Relaxed structures from a DFT study of an O vacancy near the interface of amorphous SiO2 on β-Ga2O3(-201)

They can include metastable forms and reference structures, such as a clean host or a free molecule. Learned potentials proposed many of the starting structures, and made any amorphous part.

A reaction's end (Ga60H2O155Si33), relaxed in HSE06:
250
Lattice="10.5862 0 0 0.3246 10.5813 0 0 0 27.0751" pbc="T T T"
Ga 4.099 6.857 0.302
Ga 7.991 0.616 0.37
Ga 10.256 2.917 0.66
Ga 1.749 4.788 0.694
O 9.773 1.137 0.843
O 3.501 5.191 0.836
O 5.816 7.201 0.913
O 8.041 9.424 0.906
O 1.423 3.049 1.11
O 8.962 6.557 1.056
O 2.065 0.339 1.214
Ga 6.372 8.863 1.331
O 10.756 8.904 1.272
O 6.936 1.664 1.405
O 3.034 8.021 1.384
O 4.111 2.404 1.484
O 6.285 4.5 1.469
O 5.133 10.134 1.535
O 9.062 3.886 1.587
O 0.826 6.004 1.693
Ga 4.548 4.114 2.214
Ga 0.144 0.102 2.279
Ga 5.313 1.239 2.336
Ga 7.431 3.256 2.3
Ga 6.572 6.128 2.336
Ga 9.026 8.489 2.283
Ga 2.469 2.121 2.403
Ga 1.48 7.571 2.426
Ga 3.518 9.633 2.417
Ga 9.68 5.492 2.543
O 7.192 8.03 2.979
O 0.777 1.554 3.301
O 1.7 9.336 3.329
O 9.518 10.082 3.261
O 2.964 3.71 3.389
O 5.062 5.708 3.381
O 10.025 7.31 3.421
O 3.471 0.769 3.457
O 5.776 2.896 3.456
O 7.943 5.349 3.455
O 6.361 0.125 3.638
O 8.523 2.297 3.654
O 10.71 4.403 3.731
O 4.53 8.563 3.678
O 2.312 6.561 3.79
Ga 8.027 0.627 4.173
Ga 10.216 2.708 4.194
Ga 1.833 4.846 4.23
Ga 4.036 6.899 4.265
Ga 6.185 9.073 4.258
Ga 1.537 9.438 5.226
Ga 3.408 0.953 5.298
Ga 5.59 3.099 5.263
Ga 7.77 5.241 5.296
Ga 9.932 7.337 5.289
O 3.211 9.857 5.841
O 5.088 1.426 5.867
O 7.277 3.568 5.861
O 9.46 5.666 5.887
O 1.024 7.79 5.853
O 0.04 0.051 6
O 7.885 0.729 6.049
O 6.582 6.433 6.024
O 8.727 8.526 6
O 2.256 2.155 6.083
O 10.087 2.826 6.065
O 4.436 4.282 6.068
O 1.672 4.936 6.093
O 3.847 7.052 6.106
O 6.019 9.181 6.079
Ga 9.388 10.053 7.034
Ga 6.094 0.378 7.113
Ga 0.677 1.579 7.059
Ga 8.29 2.477 7.075
Ga 2.885 3.704 7.092
Ga 10.5 4.567 7.108
Ga 5.051 5.811 7.093
Ga 2.074 6.694 7.087
Ga 7.2 7.938 7.097
Ga 4.227 8.817 7.115
O 9.482 1.235 8.083
O 1.097 3.332 8.146
O 3.267 5.442 8.108
O 0.528 6.106 8.123
O 5.447 7.572 8.088
O 2.674 8.23 8.108
O 7.608 9.696 8.078
O 4.84 10.386 8.09
O 6.759 1.897 8.16
O 8.944 3.969 8.153
O 1.665 0.497 8.29
O 3.918 2.659 8.343
O 6.1 4.745 8.31
O 8.251 6.833 8.291
O 10.403 8.968 8.259
Ga 9.934 7.296 8.848
Ga 3.339 0.996 8.866
Ga 7.777 5.167 8.909
Ga 1.499 9.407 8.877
Ga 5.593 3.094 8.956
Ga 9.35 1.343 9.928
Ga 7.454 9.805 9.943
Ga 0.964 3.428 10.019
Ga 3.126 5.549 9.96
Ga 5.306 7.66 9.951
O 4.823 5.971 10.446
O 7.019 8.085 10.401
O 9.161 10.251 10.415
O 0.419 1.775 10.562
O 2.642 3.896 10.591
O 3.119 1.168 10.684
O 9.832 7.318 10.705
O 4.227 8.925 10.669
O 1.319 9.433 10.717
O 5.993 0.336 10.841
O 5.618 3.254 10.813
O 7.682 5.194 10.776
O 2.049 6.795 10.769
O 10.394 4.583 10.923
O 8.327 2.3 11.24
Ga 0.52 6.189 11.695
Ga 7.989 7.04 11.657
Ga 2.733 8.382 11.746
Ga 10.197 9.168 11.655
Ga 4.589 10.568 11.698
Ga 5.736 4.941 11.795
Ga 1.464 0.712 11.889
Ga 6.427 1.883 11.992
Ga 3.524 2.871 12.015
Ga 8.804 4.13 11.954
O 8.595 8.669 12.496
O 6.37 6.486 12.587
O 3.004 10.051 12.636
O 10.38 0.175 12.653
O 4.718 1.583 12.7
O 4.199 4.462 12.839
O 0.692 7.856 12.844
Ga 9.091 1.39 12.935
O 1.924 2.324 12.888
O 8.989 5.896 12.943
O 1.474 5.176 13.004
O 3.737 7.355 12.988
O 6.944 3.622 13.168
O 7.428 0.734 13.262
O 9.699 3.084 13.32
Ga 7.183 9.506 13.36
Ga 3.14 5.777 13.617
Ga 0.849 3.565 13.709
Ga 5.536 7.746 13.74
Si 8.457 6.451 14.463
Si 0.569 7.836 14.477
O 7.424 7.662 14.596
H 4.609 0.85 14.814
Si 6.986 3.773 14.826
O 1.733 6.841 15.037
O 0.859 9.333 14.967
O 9.848 7.084 15.063
O 7.888 5.084 15.163
O 0.777 4.185 15.427
O 4.798 7.293 15.359
H 4.714 0.517 15.471
O 7.614 2.43 15.496
O 5.505 3.922 15.511
O 9.255 0.346 15.647
O 3.179 5.139 15.68
Si 1.541 5.481 15.945
Si 0.482 10.402 16.112
O 1.149 1.1 16.304
Si 8.089 1.198 16.414
O 3.217 2.772 16.448
Si 4.191 4.053 16.424
Si 4.829 8.006 16.763
O 3.87 9.332 16.886
O 6.855 0.3 16.955
O 6.347 8.447 17.173
Si 2.111 1.966 17.307
O 0.963 5.934 17.356
O 0.512 9.524 17.454
O 8.885 1.707 17.712
O 4.517 4.516 17.948
O 4.232 7.07 17.963
Si 6.727 9.742 18.043
O 3.017 1.023 18.228
O 8.062 4.118 18.191
O 1.277 2.903 18.336
Si 3.79 10.077 18.329
Si 10.761 6.246 18.737
O 9.14 6.39 18.684
Si 4.872 5.867 18.807
O 6.469 6.113 18.826
Si 8.423 2.705 18.87
O 5.34 10.088 18.866
Si 0.98 9.177 18.958
Si 7.894 5.444 19.102
O 7.962 9.47 19.064
O 2.562 9.423 19.186
O 0.74 7.627 19.301
O 7.062 2.171 19.576
Si 0.602 3.42 19.722
O 0.537 5.03 19.714
O 10.527 10.06 19.846
O 9.693 2.816 19.857
O 4.298 5.869 20.321
Si 8.985 9.764 20.289
O 7.903 4.962 20.646
O 8.103 0.432 21.125
Si 6.945 1.538 21.071
O 1.38 3.051 21.064
O 5.5 0.861 21.314
O 9.09 8.533 21.334
O 3.322 10.266 21.734
Si 4.391 5.573 21.927
Si 7.301 4.342 22.02
O 3.535 2.288 22.138
O 7.33 2.725 22.091
Si 4.132 0.81 22.171
O 5.737 4.711 22.157
Si 2.333 3.328 22.329
O 3.031 4.782 22.334
O 0.882 8.783 22.543
Si 9.825 8.644 22.779
Si 2.161 9.771 22.817
O 4.513 6.859 22.908
O 8.26 4.916 23.175
O 1.188 0.583 23.278
O 9.284 9.994 23.51
O 9.325 7.335 23.589
O 4.514 0.534 23.715
O 1.482 3.086 23.712
O 3.049 9.185 24.027
Si 8.264 6.217 24.133
O 6.73 6.647 24.244
Si 0.933 1.712 24.38
Si 5.218 7.183 24.364
O 5.522 8.768 24.606
Si 4.39 9.887 24.642
O 9.943 1.597 24.733
Si 9 0.252 24.889
O 7.685 0.749 25.649
O 8.701 5.798 25.613
O 4.289 6.697 25.576
O 1.689 1.409 25.793
O 9.911 9.717 25.928
O 4.077 10.433 26.134
O 10.796 7.241 26.308
O 1.785 9.371 26.33
Si 2.255 0.155 26.664
O 10.698 4.65 26.72
Si 0.353 8.788 26.699
Si 9.771 6.05 26.771

A reaction's end (Ga60H2O155Si33), relaxed in HSE06:
250
Lattice="10.5862 0 0 0.3246 10.5813 0 0 0 27.0751" pbc="T T T"
Ga 4.099 6.854 0.296
Ga 7.989 0.614 0.366
Ga 10.25 2.919 0.654
Ga 1.748 4.786 0.689
O 9.768 1.139 0.842
O 3.499 5.189 0.83
O 5.814 7.199 0.909
O 8.037 9.421 0.899
O 1.417 3.049 1.106
O 8.964 6.568 1.058
O 2.061 0.339 1.211
Ga 6.37 8.861 1.327
O 10.76 8.902 1.269
O 6.928 1.662 1.397
O 3.032 8.018 1.376
O 4.104 2.401 1.476
O 6.279 4.5 1.462
O 5.129 10.13 1.53
O 9.055 3.89 1.577
O 0.822 6.003 1.685
Ga 4.543 4.11 2.207
Ga 0.141 0.099 2.272
Ga 5.307 1.235 2.327
Ga 7.425 3.254 2.29
Ga 6.565 6.126 2.332
Ga 9.024 8.48 2.272
Ga 2.463 2.117 2.397
Ga 1.479 7.568 2.419
Ga 3.516 9.628 2.412
Ga 9.676 5.491 2.541
O 7.189 8.026 2.974
O 9.514 10.076 3.249
O 0.773 1.549 3.295
O 1.699 9.331 3.322
O 3.467 0.764 3.449
O 5.767 2.892 3.446
O 2.959 3.707 3.382
O 7.938 5.349 3.448
O 5.059 5.703 3.379
O 10.024 7.307 3.418
O 6.354 0.12 3.628
O 8.517 2.294 3.639
O 10.706 4.4 3.721
O 4.527 8.557 3.672
O 2.309 6.558 3.784
Ga 8.022 0.623 4.156
Ga 10.21 2.705 4.179
Ga 1.828 4.843 4.223
Ga 4.032 6.895 4.262
Ga 6.182 9.069 4.252
Ga 1.534 9.429 5.216
Ga 3.403 0.944 5.29
Ga 5.577 3.095 5.252
Ga 7.76 5.241 5.288
Ga 9.925 7.332 5.284
O 7.267 3.566 5.842
O 1.017 7.784 5.849
O 3.205 9.849 5.833
O 5.081 1.421 5.857
O 9.45 5.662 5.879
O 0.033 0.04 5.981
O 7.878 0.721 6.03
O 10.08 2.821 6.048
O 6.572 6.43 6.019
O 8.718 8.519 5.993
O 2.25 2.148 6.068
O 4.423 4.279 6.057
O 1.659 4.935 6.086
O 3.84 7.05 6.104
O 6.012 9.176 6.073
Ga 0.671 1.569 7.035
Ga 8.282 2.471 7.045
Ga 9.38 10.046 7.018
Ga 6.087 0.368 7.102
Ga 2.874 3.699 7.08
Ga 10.491 4.565 7.1
Ga 5.041 5.807 7.086
Ga 2.061 6.691 7.086
Ga 7.191 7.937 7.094
Ga 4.217 8.81 7.113
O 9.479 1.222 8.047
O 6.757 1.891 8.133
O 1.088 3.325 8.129
O 8.933 3.962 8.129
O 3.25 5.435 8.099
O 0.511 6.109 8.122
O 5.442 7.567 8.089
O 2.663 8.225 8.107
O 7.601 9.694 8.074
O 4.825 10.38 8.074
O 1.651 0.491 8.277
O 3.907 2.652 8.33
O 6.09 4.732 8.291
O 8.238 6.833 8.288
O 10.39 8.969 8.258
Ga 3.326 0.991 8.849
Ga 5.588 3.077 8.932
Ga 7.767 5.159 8.884
Ga 9.916 7.3 8.851
Ga 1.488 9.404 8.875
Ga 9.348 1.34 9.877
Ga 7.431 9.826 9.945
Ga 0.961 3.419 10.001
Ga 3.113 5.536 9.952
Ga 5.312 7.638 9.956
O 4.812 5.947 10.425
O 7.015 8.106 10.419
O 9.142 10.262 10.424
O 0.406 1.771 10.551
O 2.633 3.882 10.586
O 5.92 0.367 10.741
O 3.084 1.154 10.667
O 7.667 5.205 10.745
O 9.805 7.348 10.717
O 4.225 8.892 10.683
O 1.308 9.429 10.715
O 5.603 3.231 10.787
O 2.042 6.788 10.77
O 10.395 4.612 10.86
O 8.342 2.355 11.129
Ga 0.504 6.197 11.681
Ga 7.968 7.068 11.672
Ga 10.178 9.177 11.662
Ga 4.568 10.56 11.66
Ga 5.728 4.896 11.765
Ga 2.727 8.362 11.757
Ga 1.456 0.688 11.873
Ga 6.395 1.853 11.948
Ga 8.812 4.141 11.866
Ga 3.505 2.839 12.013
O 6.332 6.467 12.516
O 8.601 8.67 12.583
O 3 10.03 12.629
O 10.377 0.179 12.652
O 4.697 1.546 12.692
Ga 9.1 1.437 12.79
O 4.183 4.43 12.822
O 0.687 7.849 12.845
O 1.904 2.305 12.884
O 8.975 5.877 12.908
O 1.435 5.157 12.987
O 3.716 7.304 13.007
O 7.466 0.757 13.063
O 6.904 3.606 13.138
H 5.839 9.158 13.191
O 9.683 3.111 13.258
Ga 3.099 5.721 13.59
Ga 0.826 3.546 13.7
Ga 5.514 7.59 13.759
Ga 7.552 9.544 13.821
Si 8.449 6.365 14.438
O 7.34 7.507 14.536
Si 0.541 7.823 14.477
Si 6.971 3.714 14.793
O 1.688 6.816 15.039
O 9.792 7.09 15.038
O 0.828 9.318 14.979
O 7.922 4.993 15.143
H 7.207 9.986 15.222
O 0.765 4.163 15.421
O 4.772 7.341 15.399
O 7.568 2.353 15.454
O 5.503 3.918 15.499
O 9.241 0.308 15.72
O 3.164 5.122 15.661
Si 1.526 5.459 15.947
Si 0.48 10.384 16.141
O 1.16 1.076 16.33
Si 8.07 1.188 16.449
Si 4.192 4.051 16.416
O 3.236 2.753 16.457
Si 4.829 8.062 16.795
O 3.872 9.388 16.919
O 6.83 0.415 17.155
O 6.348 8.51 17.195
Si 2.118 1.962 17.323
O 0.954 5.914 17.361
O 0.533 9.492 17.472
O 8.918 1.779 17.683
O 4.515 4.552 17.928
O 4.237 7.115 17.99
Si 6.705 9.771 18.131
O 8.056 4.141 18.209
O 3.012 1.045 18.282
O 1.281 2.921 18.329
Si 3.779 10.095 18.382
Si 10.767 6.242 18.75
O 9.149 6.402 18.698
Si 4.876 5.891 18.806
O 6.473 6.139 18.824
Si 8.438 2.726 18.873
Si 0.98 9.166 18.984
O 5.311 10.069 18.955
Si 7.893 5.468 19.116
O 7.939 9.44 19.133
O 2.554 9.431 19.227
O 0.759 7.613 19.321
O 7.093 2.174 19.592
Si 0.616 3.423 19.727
O 0.548 5.032 19.731
O 9.706 2.827 19.866
O 10.518 10.051 19.856
O 4.31 5.867 20.322
Si 8.985 9.757 20.328
O 7.899 4.991 20.66
Si 6.971 1.551 21.089
O 1.406 3.044 21.059
O 8.119 0.435 21.159
O 5.521 0.885 21.33
O 9.105 8.523 21.366
O 3.344 10.283 21.746
Si 4.399 5.58 21.931
Si 7.309 4.358 22.033
O 7.354 2.742 22.104
Si 4.154 0.825 22.186
O 3.553 2.302 22.165
O 5.742 4.716 22.173
Si 2.345 3.335 22.333
O 3.035 4.794 22.336
O 0.905 8.786 22.554
Si 9.85 8.643 22.802
Si 2.18 9.782 22.823
O 4.523 6.871 22.906
O 8.275 4.928 23.184
O 1.196 0.591 23.281
O 9.308 9.997 23.521
O 9.352 7.338 23.619
O 4.54 0.54 23.728
O 1.483 3.096 23.711
O 3.066 9.197 24.033
Si 8.275 6.226 24.144
O 6.742 6.661 24.238
Si 0.94 1.721 24.38
Si 5.228 7.189 24.364
O 5.533 8.772 24.624
O 9.951 1.606 24.74
Si 4.406 9.896 24.653
Si 9.01 0.26 24.894
O 7.689 0.755 25.645
O 8.693 5.803 25.628
O 4.296 6.692 25.57
O 1.698 1.416 25.792
O 9.913 9.726 25.939
O 4.083 10.441 26.141
O 10.798 7.245 26.306
O 1.789 9.377 26.323
Si 2.258 0.16 26.661
O 10.698 4.653 26.715
Si 0.359 8.791 26.697
Si 9.775 6.055 26.775

A reaction's end (Ga60O155Si33), relaxed in HSE06:
248
Lattice="10.5862 0 0 0.3246 10.5813 0 0 0 27.0751" pbc="T T T"
Ga 4.1 6.859 0.307
Ga 7.991 0.619 0.374
Ga 10.257 2.92 0.666
Ga 1.75 4.791 0.699
O 9.773 1.139 0.847
O 3.502 5.194 0.841
O 5.816 7.204 0.919
O 8.041 9.427 0.911
O 1.424 3.052 1.114
O 8.962 6.558 1.058
O 2.067 0.343 1.217
Ga 6.373 8.865 1.339
O 10.756 8.908 1.276
O 6.936 1.666 1.412
O 3.034 8.024 1.389
O 4.112 2.407 1.491
O 6.286 4.502 1.476
O 5.133 10.137 1.54
O 9.062 3.887 1.594
O 0.826 6.007 1.698
Ga 4.549 4.117 2.221
Ga 0.144 0.104 2.284
Ga 5.314 1.241 2.343
Ga 7.431 3.258 2.308
Ga 6.572 6.13 2.342
Ga 9.027 8.492 2.289
Ga 2.469 2.123 2.409
Ga 1.481 7.573 2.432
Ga 3.519 9.635 2.422
Ga 9.681 5.494 2.547
O 7.193 8.032 2.985
O 0.777 1.556 3.305
O 1.7 9.338 3.335
O 9.518 10.085 3.267
O 2.964 3.712 3.394
O 5.063 5.71 3.388
O 10.025 7.313 3.426
O 3.471 0.771 3.464
O 5.776 2.897 3.464
O 7.944 5.351 3.461
O 6.362 0.126 3.645
O 8.524 2.299 3.661
O 10.711 4.405 3.736
O 4.531 8.564 3.683
O 2.313 6.562 3.796
Ga 8.027 0.629 4.18
Ga 10.218 2.71 4.201
Ga 1.833 4.848 4.237
Ga 4.036 6.9 4.272
Ga 6.185 9.075 4.265
Ga 1.538 9.439 5.232
Ga 3.409 0.953 5.306
Ga 5.591 3.098 5.272
Ga 7.771 5.241 5.303
Ga 9.933 7.338 5.295
O 3.212 9.857 5.848
O 5.09 1.425 5.875
O 7.279 3.569 5.869
O 9.461 5.666 5.893
O 1.025 7.79 5.858
O 0.042 0.051 6.009
O 6.582 6.431 6.033
O 8.727 8.527 6.007
O 7.886 0.73 6.057
O 2.258 2.155 6.091
O 10.089 2.827 6.073
O 4.438 4.28 6.077
O 1.674 4.936 6.101
O 3.847 7.051 6.114
O 6.018 9.18 6.087
Ga 9.388 10.055 7.042
Ga 6.095 0.378 7.124
Ga 0.68 1.579 7.069
Ga 8.291 2.477 7.084
Ga 2.887 3.702 7.102
Ga 10.502 4.566 7.115
Ga 5.052 5.81 7.102
Ga 2.076 6.693 7.094
Ga 7.2 7.938 7.105
Ga 4.228 8.817 7.122
O 9.484 1.237 8.091
O 3.268 5.44 8.117
O 0.529 6.106 8.128
O 5.446 7.571 8.095
O 2.675 8.23 8.115
O 7.608 9.696 8.087
O 4.841 10.385 8.1
O 6.76 1.897 8.17
O 1.099 3.333 8.155
O 8.945 3.97 8.161
O 1.669 0.499 8.302
O 6.099 4.742 8.322
O 8.251 6.832 8.297
O 10.404 8.968 8.264
O 3.919 2.656 8.356
Ga 3.343 0.993 8.885
Ga 7.777 5.167 8.916
Ga 9.935 7.296 8.851
Ga 1.5 9.408 8.881
Ga 5.593 3.091 8.971
Ga 9.351 1.344 9.937
Ga 0.968 3.427 10.03
Ga 3.129 5.544 9.971
Ga 5.303 7.66 9.959
Ga 7.453 9.806 9.954
O 7.017 8.083 10.404
O 9.162 10.251 10.417
O 4.825 5.971 10.458
O 0.422 1.774 10.57
O 2.645 3.892 10.604
O 3.128 1.167 10.704
O 9.832 7.317 10.708
O 4.229 8.925 10.684
O 1.321 9.432 10.721
O 5.613 3.246 10.829
O 7.68 5.193 10.785
O 2.049 6.791 10.774
O 5.993 0.334 10.857
O 10.392 4.581 10.931
O 8.326 2.296 11.252
Ga 0.518 6.189 11.7
Ga 7.989 7.041 11.659
Ga 2.727 8.383 11.749
Ga 10.198 9.17 11.655
Ga 4.593 10.562 11.729
Ga 5.74 4.94 11.806
Ga 1.466 0.713 11.9
Ga 6.425 1.873 12.01
Ga 3.534 2.86 12.031
Ga 8.802 4.128 11.963
O 8.594 8.672 12.491
O 6.372 6.49 12.6
O 2.999 10.046 12.649
O 10.38 0.175 12.657
O 4.724 1.572 12.736
O 4.203 4.458 12.849
O 0.694 7.858 12.846
Ga 9.092 1.388 12.946
O 1.927 2.322 12.899
O 8.991 5.904 12.947
O 1.472 5.177 13.01
O 3.731 7.353 12.992
O 6.95 3.634 13.172
O 7.432 0.728 13.283
O 9.699 3.084 13.329
Ga 7.195 9.492 13.388
Ga 3.139 5.772 13.619
Ga 0.85 3.565 13.715
Ga 5.518 7.756 13.73
Si 8.46 6.47 14.462
Si 0.575 7.841 14.479
O 7.438 7.694 14.593
Si 6.991 3.791 14.829
O 1.737 6.845 15.04
O 0.864 9.34 14.966
O 9.853 7.092 15.067
O 7.881 5.11 15.167
O 0.779 4.186 15.433
O 4.813 7.29 15.358
O 7.625 2.45 15.496
O 5.511 3.932 15.515
O 9.259 0.358 15.639
O 3.178 5.139 15.681
Si 1.541 5.485 15.947
Si 0.484 10.41 16.108
O 1.153 1.108 16.299
Si 8.089 1.207 16.404
O 3.237 2.762 16.436
Si 4.194 4.057 16.423
Si 4.843 8.015 16.755
O 6.844 0.309 16.923
O 3.896 9.353 16.862
O 6.362 8.449 17.172
Si 2.118 1.973 17.3
O 0.964 5.942 17.357
O 0.512 9.533 17.45
O 8.876 1.702 17.713
O 4.509 4.527 17.947
O 4.239 7.087 17.959
Si 6.734 9.756 18.028
O 3.016 1.029 18.227
O 8.065 4.121 18.185
O 1.288 2.917 18.326
Si 3.801 10.085 18.312
Si 10.761 6.253 18.737
O 9.141 6.395 18.683
Si 4.871 5.878 18.804
O 6.468 6.114 18.824
Si 8.423 2.709 18.867
O 5.349 10.1 18.855
Si 0.988 9.183 18.951
O 7.976 9.498 19.045
Si 7.895 5.447 19.098
O 2.575 9.419 19.163
O 0.74 7.636 19.299
O 7.061 2.181 19.575
Si 0.607 3.427 19.714
O 0.539 5.037 19.713
O 9.7 2.819 19.845
O 10.541 10.07 19.843
O 4.296 5.882 20.317
Si 8.995 9.779 20.279
O 7.906 4.963 20.642
O 8.112 0.445 21.118
Si 6.946 1.544 21.069
O 1.384 3.053 21.056
O 5.504 0.861 21.314
O 9.09 8.547 21.325
O 3.322 10.266 21.731
Si 4.39 5.579 21.923
Si 7.301 4.347 22.016
O 3.536 2.289 22.134
O 7.329 2.73 22.091
O 5.737 4.718 22.149
Si 4.133 0.81 22.169
Si 2.335 3.329 22.324
O 3.032 4.784 22.328
O 0.88 8.788 22.541
Si 9.821 8.653 22.773
Si 2.16 9.774 22.816
O 4.511 6.86 22.91
O 8.259 4.922 23.172
O 1.189 0.587 23.278
O 9.281 10.001 23.509
O 9.319 7.343 23.581
O 4.513 0.535 23.713
O 1.484 3.088 23.707
O 3.047 9.188 24.026
Si 8.263 6.223 24.131
O 6.728 6.649 24.247
Si 0.935 1.715 24.379
Si 5.217 7.184 24.366
O 5.52 8.771 24.607
Si 4.388 9.889 24.642
O 9.945 1.599 24.735
Si 9.001 0.255 24.89
O 8.706 5.806 25.61
O 4.289 6.7 25.58
O 7.687 0.753 25.653
O 1.692 1.413 25.793
O 9.911 9.718 25.927
O 4.077 10.436 26.134
O 10.798 7.244 26.313
O 1.785 9.376 26.334
Si 2.256 0.16 26.666
O 10.697 4.653 26.724
Si 0.354 8.791 26.703
Si 9.772 6.053 26.773
